Relaxed structures from a DFT study of HiPr-amd adsorbed on Al/Ni-terminated NiAl(110)

They can include metastable forms and reference structures, such as a clean host or a free molecule. Learned potentials proposed many of the starting structures, and made any amorphous part.

A slab (Al56C8H18N2Ni56), relaxed in rev-vdW-DF2 with the first 56 atoms held:
140
Lattice="14.112 0 0 -4.704 11.6418 0 0 0 25" pbc="T T F"
Ni 0 0 6
Ni 7.056 0 6
Al 4.704 0.832 6
Al 11.76 0.832 6
Ni 2.352 1.663 6
Ni 9.408 1.663 6
Al 0 2.495 6
Al 7.056 2.495 6
Ni 4.704 3.326 6
Ni 11.76 3.326 6
Al 2.352 4.158 6
Al 9.408 4.158 6
Ni 0 4.989 6
Ni 7.056 4.989 6
Al -2.352 5.821 6
Al 4.704 5.821 6
Ni 2.352 6.652 6
Ni 9.408 6.652 6
Al 0 7.484 6
Al 7.056 7.484 6
Ni -2.352 8.316 6
Ni 4.704 8.316 6
Al 2.352 9.147 6
Al 9.408 9.147 6
Ni 0 9.979 6
Ni 7.056 9.979 6
Al -2.352 10.81 6
Al 4.704 10.81 6
Ni 3.528 0 8.037
Ni 10.584 0 8.037
Al 1.176 0.832 8.037
Al 8.232 0.832 8.037
Ni 5.88 1.663 8.037
Ni 12.936 1.663 8.037
Al 3.528 2.495 8.037
Al 10.584 2.495 8.037
Ni 1.176 3.326 8.037
Ni 8.232 3.326 8.037
Al -1.176 4.158 8.037
Al 5.88 4.158 8.037
Ni 3.528 4.989 8.037
Ni 10.584 4.989 8.037
Al 1.176 5.821 8.037
Al 8.232 5.821 8.037
Ni -1.176 6.652 8.037
Ni 5.88 6.652 8.037
Al 3.528 7.484 8.037
Al 10.584 7.484 8.037
Ni 1.176 8.316 8.037
Ni 8.232 8.316 8.037
Al -1.176 9.147 8.037
Al 5.88 9.147 8.037
Ni -3.528 9.979 8.037
Ni 3.528 9.979 8.037
Al 1.176 10.81 8.037
Al 8.232 10.81 8.037
Ni 7.055 0.004 10.031
Ni 2.352 1.663 10.042
Ni 9.412 1.664 10.036
Ni 11.759 3.326 10.046
Ni 0.003 4.987 10.045
Ni 2.348 6.649 10.032
Ni 9.415 6.652 10.034
Ni -2.349 8.316 10.044
Ni 4.708 8.316 10.032
Ni -0.004 9.977 10.038
Ni 7.057 9.978 10.043
Ni 9.406 11.64 10.045
Al 4.7 0.834 10.067
Al 11.761 0.831 10.076
Al 0 2.493 10.077
Al 7.06 2.5 10.067
Ni 4.719 3.332 10.056
Al 2.356 4.154 10.07
Al 9.404 4.157 10.075
Ni 7.035 4.977 10.07
Al -2.348 5.82 10.075
Al 4.702 5.815 10.07
Al 0 7.483 10.075
Al 7.061 7.48 10.066
Al 2.352 9.146 10.07
Al 9.41 9.147 10.075
Al -2.354 10.811 10.075
Al 4.705 10.81 10.073
Ni 3.531 -0.001 11.997
Ni 5.894 1.694 11.983
Ni 12.933 1.659 12.001
Ni 1.181 3.328 11.999
Ni 8.198 3.325 12.001
Ni 3.552 4.982 11.988
Ni 10.592 4.983 11.997
Ni 5.883 6.621 11.979
Ni -1.17 6.652 12.001
Ni 1.177 8.317 11.997
Ni 8.23 8.311 11.994
Ni -3.527 9.978 12.001
Ni 3.53 9.976 11.995
Ni 5.878 11.64 12
Al 1.178 10.819 12.149
Al 1.177 0.832 12.197
Al 8.232 0.835 12.173
Al 3.532 2.494 12.177
Al 10.572 2.495 12.194
Al -1.171 4.155 12.196
Al 1.19 5.82 12.191
Al 8.251 5.815 12.151
Al 3.526 7.482 12.163
Al 10.585 7.481 12.196
Al -1.175 9.147 12.196
Al 5.88 9.137 12.182
Al 8.232 10.806 12.197
Al 5.873 4.133 12.679
H 5.885 6.315 14.048
H 6.098 1.93 14.288
N 5.848 4.374 14.693
H 2.183 11.204 14.891
H 4.296 0.012 14.981
H 3.666 5.918 15.042
C 5.83 5.817 15.052
N 5.995 2.143 15.297
H 7.988 5.919 15.266
H 4.477 7.42 15.546
C 5.85 3.436 15.63
C 4.506 6.321 15.628
H 7.126 7.402 15.729
C 7.087 6.302 15.772
C 2.249 11.612 15.911
C 4.445 0.362 16.014
H 7.944 0.434 16.024
C 5.837 0.979 16.18
H 3.655 1.096 16.235
H 2.172 10.768 16.611
H 4.343 6.064 16.684
H -0.38 11.145 16.691
H 7.141 6.005 16.829
C 5.699 3.716 17.105
H 5.946 1.332 17.214
H 5.628 4.779 17.317
H 4.79 3.229 17.487
H 6.557 3.31 17.659

A slab (Al56C8H18N2Ni56), relaxed in rev-vdW-DF2 with the first 56 atoms held:
140
Lattice="14.112 0 0 -4.704 11.6418 0 0 0 25" pbc="T T F"
Ni 0 0 6
Ni 7.056 0 6
Al 4.704 0.832 6
Al 11.76 0.832 6
Ni 2.352 1.663 6
Ni 9.408 1.663 6
Al 0 2.495 6
Al 7.056 2.495 6
Ni 4.704 3.326 6
Ni 11.76 3.326 6
Al 2.352 4.158 6
Al 9.408 4.158 6
Ni 0 4.989 6
Ni 7.056 4.989 6
Al -2.352 5.821 6
Al 4.704 5.821 6
Ni 2.352 6.652 6
Ni 9.408 6.652 6
Al 0 7.484 6
Al 7.056 7.484 6
Ni -2.352 8.316 6
Ni 4.704 8.316 6
Al 2.352 9.147 6
Al 9.408 9.147 6
Ni 0 9.979 6
Ni 7.056 9.979 6
Al -2.352 10.81 6
Al 4.704 10.81 6
Ni 3.528 0 8.037
Ni 10.584 0 8.037
Al 1.176 0.832 8.037
Al 8.232 0.832 8.037
Ni 5.88 1.663 8.037
Ni 12.936 1.663 8.037
Al 3.528 2.495 8.037
Al 10.584 2.495 8.037
Ni 1.176 3.326 8.037
Ni 8.232 3.326 8.037
Al -1.176 4.158 8.037
Al 5.88 4.158 8.037
Ni 3.528 4.989 8.037
Ni 10.584 4.989 8.037
Al 1.176 5.821 8.037
Al 8.232 5.821 8.037
Ni -1.176 6.652 8.037
Ni 5.88 6.652 8.037
Al 3.528 7.484 8.037
Al 10.584 7.484 8.037
Ni 1.176 8.316 8.037
Ni 8.232 8.316 8.037
Al -1.176 9.147 8.037
Al 5.88 9.147 8.037
Ni -3.528 9.979 8.037
Ni 3.528 9.979 8.037
Al 1.176 10.81 8.037
Al 8.232 10.81 8.037
Ni 2.355 1.662 10.031
Ni 9.41 1.667 10.035
Ni 4.707 3.328 10.037
Ni 11.763 3.33 10.044
Ni 0 4.992 10.045
Ni 7.055 4.986 10.046
Ni 2.347 6.648 10.032
Ni 9.406 6.652 10.044
Ni -2.352 8.318 10.041
Ni 4.706 8.318 10.032
Ni 7.057 9.98 10.043
Ni 9.404 11.639 10.039
Al 4.71 0.832 10.067
Al 11.761 0.834 10.075
Al 0 2.496 10.072
Al 7.055 2.489 10.075
Al 2.352 4.157 10.072
Al 9.409 4.159 10.074
Al -2.353 5.824 10.076
Al 4.704 5.821 10.074
Al -0.004 7.489 10.07
Al 7.056 7.483 10.076
Al 2.346 9.147 10.07
Al 9.407 9.146 10.075
Ni 0.011 9.991 10.056
Al -2.351 10.807 10.068
Al 4.703 10.815 10.066
Ni 2.334 11.625 10.07
Ni 3.562 0.002 11.985
Ni 10.581 -0.001 11.994
Ni 5.868 1.628 12.001
Ni 12.939 1.667 11.999
Ni 1.178 3.332 11.996
Ni 8.229 3.333 11.997
Ni 3.526 4.985 11.999
Ni 10.584 4.991 11.999
Ni 5.876 6.65 12
Ni -1.172 6.657 11.999
Ni 1.176 8.339 11.987
Ni 8.23 8.317 12.002
Ni -3.529 9.983 11.998
Ni 3.501 9.989 11.979
Al 1.185 0.832 12.149
Al 8.233 0.848 12.152
Al 3.531 2.491 12.177
Al 10.583 2.495 12.196
Al 5.877 4.144 12.193
Al -1.176 4.161 12.197
Al 1.179 5.833 12.192
Al 8.232 5.824 12.196
Al 3.525 7.481 12.161
Al 10.585 7.487 12.197
Al 5.872 9.148 12.18
Al -1.176 9.152 12.176
Al 8.229 10.813 12.195
Al 1.152 10.811 12.68
H 3.212 10.084 14.046
H 3.85 0.1 14.296
N 1.372 10.697 14.694
H 1.826 1.546 14.888
H 2.086 8.122 15.026
C 2.724 10.192 15.05
H -3.233 10.586 14.988
H 8.251 0.545 15.281
N -0.687 11.569 15.304
H 3.774 8.371 15.531
C 2.751 8.771 15.616
C 0.485 11 15.632
H 4.653 10.871 15.732
C 3.605 11.206 15.779
C 2.226 1.487 15.912
H 2.959 2.298 16.034
C -2.849 10.619 16.019
C 2.857 0.123 16.185
H -2.381 9.645 16.233
H 1.389 1.66 16.603
H 2.454 8.698 16.671
H -3.702 10.753 16.701
H 3.344 11.347 16.837
C 0.698 10.752 17.105
H 3.226 0.125 17.22
H 1.681 10.341 17.317
H -0.057 10.046 17.48
H 5.292 0.049 17.667

A slab (Al56C8H18N2Ni56), relaxed in rev-vdW-DF2 with the first 56 atoms held:
140
Lattice="14.112 0 0 -4.704 11.6418 0 0 0 25" pbc="T T F"
Ni 0 0 6
Ni 7.056 0 6
Al 4.704 0.832 6
Al 11.76 0.832 6
Ni 2.352 1.663 6
Ni 9.408 1.663 6
Al 0 2.495 6
Al 7.056 2.495 6
Ni 4.704 3.326 6
Ni 11.76 3.326 6
Al 2.352 4.158 6
Al 9.408 4.158 6
Ni 0 4.989 6
Ni 7.056 4.989 6
Al -2.352 5.821 6
Al 4.704 5.821 6
Ni 2.352 6.652 6
Ni 9.408 6.652 6
Al 0 7.484 6
Al 7.056 7.484 6
Ni -2.352 8.316 6
Ni 4.704 8.316 6
Al 2.352 9.147 6
Al 9.408 9.147 6
Ni 0 9.979 6
Ni 7.056 9.979 6
Al -2.352 10.81 6
Al 4.704 10.81 6
Ni 3.528 0 8.037
Ni 10.584 0 8.037
Al 1.176 0.832 8.037
Al 8.232 0.832 8.037
Ni 5.88 1.663 8.037
Ni 12.936 1.663 8.037
Al 3.528 2.495 8.037
Al 10.584 2.495 8.037
Ni 1.176 3.326 8.037
Ni 8.232 3.326 8.037
Al -1.176 4.158 8.037
Al 5.88 4.158 8.037
Ni 3.528 4.989 8.037
Ni 10.584 4.989 8.037
Al 1.176 5.821 8.037
Al 8.232 5.821 8.037
Ni -1.176 6.652 8.037
Ni 5.88 6.652 8.037
Al 3.528 7.484 8.037
Al 10.584 7.484 8.037
Ni 1.176 8.316 8.037
Ni 8.232 8.316 8.037
Al -1.176 9.147 8.037
Al 5.88 9.147 8.037
Ni -3.528 9.979 8.037
Ni 3.528 9.979 8.037
Al 1.176 10.81 8.037
Al 8.232 10.81 8.037
Ni 7.083 0.023 10.011
Ni 2.351 1.662 10.028
Ni 9.41 1.664 10.041
Ni 4.711 3.345 10.034
Ni 11.74 3.308 10.025
Ni 7.052 4.999 10.045
Ni 9.397 6.641 10.038
Ni 4.721 8.327 10.033
Ni 7.062 9.973 10.046
Ni 9.402 11.62 10.039
Al 11.756 0.821 10.066
Al 4.715 0.851 10.051
Al -0.012 2.477 10.054
Al 7.062 2.508 10.064
Al 9.392 4.149 10.056
Al 2.353 4.158 10.069
Ni 0 4.998 10.086
Al 4.7 5.838 10.061
Al 11.743 5.801 10.058
Ni 2.316 6.659 10.124
Al 0.001 7.483 10.141
Al 7.059 7.485 10.071
Ni -2.323 8.296 10.097
Al 9.41 9.132 10.061
Al 2.365 9.158 10.071
Ni -0.012 9.97 10.089
Al -2.359 10.81 10.065
Al 4.718 10.816 10.062
Ni 3.548 0.026 11.955
Ni 12.929 1.627 11.989
Ni 5.893 1.714 11.988
Ni 1.16 3.288 11.963
Ni 8.228 3.331 12.001
Ni 10.524 4.944 11.981
Ni 3.538 5 11.979
Ni 5.885 6.657 11.994
Ni 8.23 8.314 11.998
Ni -3.542 9.959 11.988
Ni 3.574 10.027 11.992
Ni 5.885 11.637 12.002
Al -1.221 4.095 12.121
Ni -1.205 6.54 12.074
Al 10.558 7.455 12.15
Ni 1.254 8.413 12.056
Al 1.232 10.903 12.084
Al 1.183 0.808 12.181
Al 8.244 0.854 12.207
Al 3.526 2.506 12.177
Al 10.579 2.477 12.207
Al 5.878 4.178 12.202
Al 8.22 5.822 12.212
Al 3.564 7.517 12.158
Al 5.89 9.148 12.208
Al -1.212 9.182 12.233
Al 8.233 10.796 12.206
Al 1.174 5.747 12.315
N -0.123 8.507 13.678
C -0.505 7.103 13.912
N 0.814 6.318 14.224
H 1.51 7.067 14.34
H 0.559 10.348 14.285
H 0.783 3.473 14.547
H -2.397 7.572 14.817
C 0.201 9.438 14.816
H 2.956 4.785 14.854
H -1.945 5.874 14.993
C -1.549 6.897 15.005
H -1.861 10.147 14.979
H -0.774 4.153 15.075
H 2.262 8.789 15.127
C 0.295 4.087 15.322
C 0.968 5.446 15.443
C -1.006 9.916 15.633
C 2.465 5.285 15.705
C 1.355 9.004 15.716
H 2.961 6.255 15.863
H -1.171 7.114 16.02
H -0.73 10.844 16.159
H 0.383 3.555 16.282
H 0.521 5.99 16.292
H 1.098 8.131 16.336
H -1.328 9.188 16.389
H 1.604 9.825 16.405
H 2.622 4.67 16.603

A slab (Al56C8H18N2Ni56), relaxed in rev-vdW-DF2 with the first 56 atoms held:
140
Lattice="14.112 0 0 -4.704 11.6418 0 0 0 25" pbc="T T F"
Ni 0 0 6
Ni 7.056 0 6
Al 4.704 0.832 6
Al 11.76 0.832 6
Ni 2.352 1.663 6
Ni 9.408 1.663 6
Al 0 2.495 6
Al 7.056 2.495 6
Ni 4.704 3.326 6
Ni 11.76 3.326 6
Al 2.352 4.158 6
Al 9.408 4.158 6
Ni 0 4.989 6
Ni 7.056 4.989 6
Al -2.352 5.821 6
Al 4.704 5.821 6
Ni 2.352 6.652 6
Ni 9.408 6.652 6
Al 0 7.484 6
Al 7.056 7.484 6
Ni -2.352 8.316 6
Ni 4.704 8.316 6
Al 2.352 9.147 6
Al 9.408 9.147 6
Ni 0 9.979 6
Ni 7.056 9.979 6
Al -2.352 10.81 6
Al 4.704 10.81 6
Ni 3.528 0 8.037
Ni 10.584 0 8.037
Al 1.176 0.832 8.037
Al 8.232 0.832 8.037
Ni 5.88 1.663 8.037
Ni 12.936 1.663 8.037
Al 3.528 2.495 8.037
Al 10.584 2.495 8.037
Ni 1.176 3.326 8.037
Ni 8.232 3.326 8.037
Al -1.176 4.158 8.037
Al 5.88 4.158 8.037
Ni 3.528 4.989 8.037
Ni 10.584 4.989 8.037
Al 1.176 5.821 8.037
Al 8.232 5.821 8.037
Ni -1.176 6.652 8.037
Ni 5.88 6.652 8.037
Al 3.528 7.484 8.037
Al 10.584 7.484 8.037
Ni 1.176 8.316 8.037
Ni 8.232 8.316 8.037
Al -1.176 9.147 8.037
Al 5.88 9.147 8.037
Ni -3.528 9.979 8.037
Ni 3.528 9.979 8.037
Al 1.176 10.81 8.037
Al 8.232 10.81 8.037
Ni 14.108 0.001 10.031
Ni 2.356 1.666 10.039
Ni 4.704 3.325 10.043
Ni 0 4.987 10.041
Ni 7.054 4.987 10.032
Ni 2.354 6.652 10.044
Ni 9.413 6.657 10.032
Ni -2.352 8.312 10.045
Ni 4.705 8.319 10.046
Ni -0.003 9.975 10.044
Ni 7.053 9.977 10.037
Ni 2.35 11.638 10.034
Al 4.703 0.829 10.075
Al 11.754 0.831 10.067
Ni 9.426 1.68 10.07
Al -0.001 2.498 10.067
Al 7.057 2.49 10.066
Ni 11.749 3.314 10.056
Al 2.353 4.159 10.075
Al 9.414 4.159 10.07
Al -2.348 5.816 10.07
Al 4.704 5.822 10.076
Al 0.001 7.481 10.076
Al 7.056 7.484 10.074
Al 2.351 9.146 10.074
Al 9.408 9.148 10.072
Al -2.352 10.809 10.072
Al 4.705 10.816 10.075
Ni 10.596 0.035 12.001
Ni 5.883 1.664 11.994
Ni 12.904 1.661 11.984
Ni 1.177 3.322 11.998
Ni 8.26 3.315 11.979
Ni 3.53 4.988 12.002
Ni 10.584 4.965 11.987
Ni -1.18 6.648 11.999
Ni 5.884 6.655 12
Ni 1.176 8.314 11.999
Ni 8.234 8.32 11.999
Ni -3.53 9.973 11.996
Ni 3.531 9.972 11.997
Ni -1.179 11.638 11.999
Al 1.167 0.831 12.149
Al 8.231 0.815 12.152
Al 3.531 2.492 12.195
Al -1.176 4.154 12.175
Al 5.888 4.157 12.18
Al 1.175 5.818 12.196
Al 8.236 5.823 12.162
Al 3.528 7.481 12.196
Al 10.581 7.471 12.193
Al -1.176 9.144 12.197
Al 5.883 9.161 12.193
Al 1.177 10.81 12.196
Al 8.229 10.814 12.178
Al 10.61 2.494 12.68
H 8.55 3.215 14.047
H 12.627 1.583 14.294
N 10.393 2.608 14.694
H 0.535 0.13 14.896
H 0.891 2.736 14.966
H 9.663 5.179 15.035
C 9.038 3.105 15.051
H 8.23 1.103 15.273
N 12.46 1.754 15.303
H 7.977 4.916 15.541
C 11.283 2.312 15.632
C 9.003 4.522 15.623
H 7.112 2.408 15.724
C 8.163 2.082 15.773
C 0.141 0.201 15.921
C 0.511 2.712 16
H 8.817 11.033 16.057
C -0.49 1.567 16.182
H 0.044 3.687 16.206
H 0.982 0.037 16.61
H 1.368 2.585 16.679
H 9.3 4.593 16.679
H 8.421 1.939 16.832
C 11.067 2.557 17.105
H 13.258 1.577 17.218
H 10.076 2.945 17.318
H 11.807 3.283 17.477
H 11.201 1.622 17.668
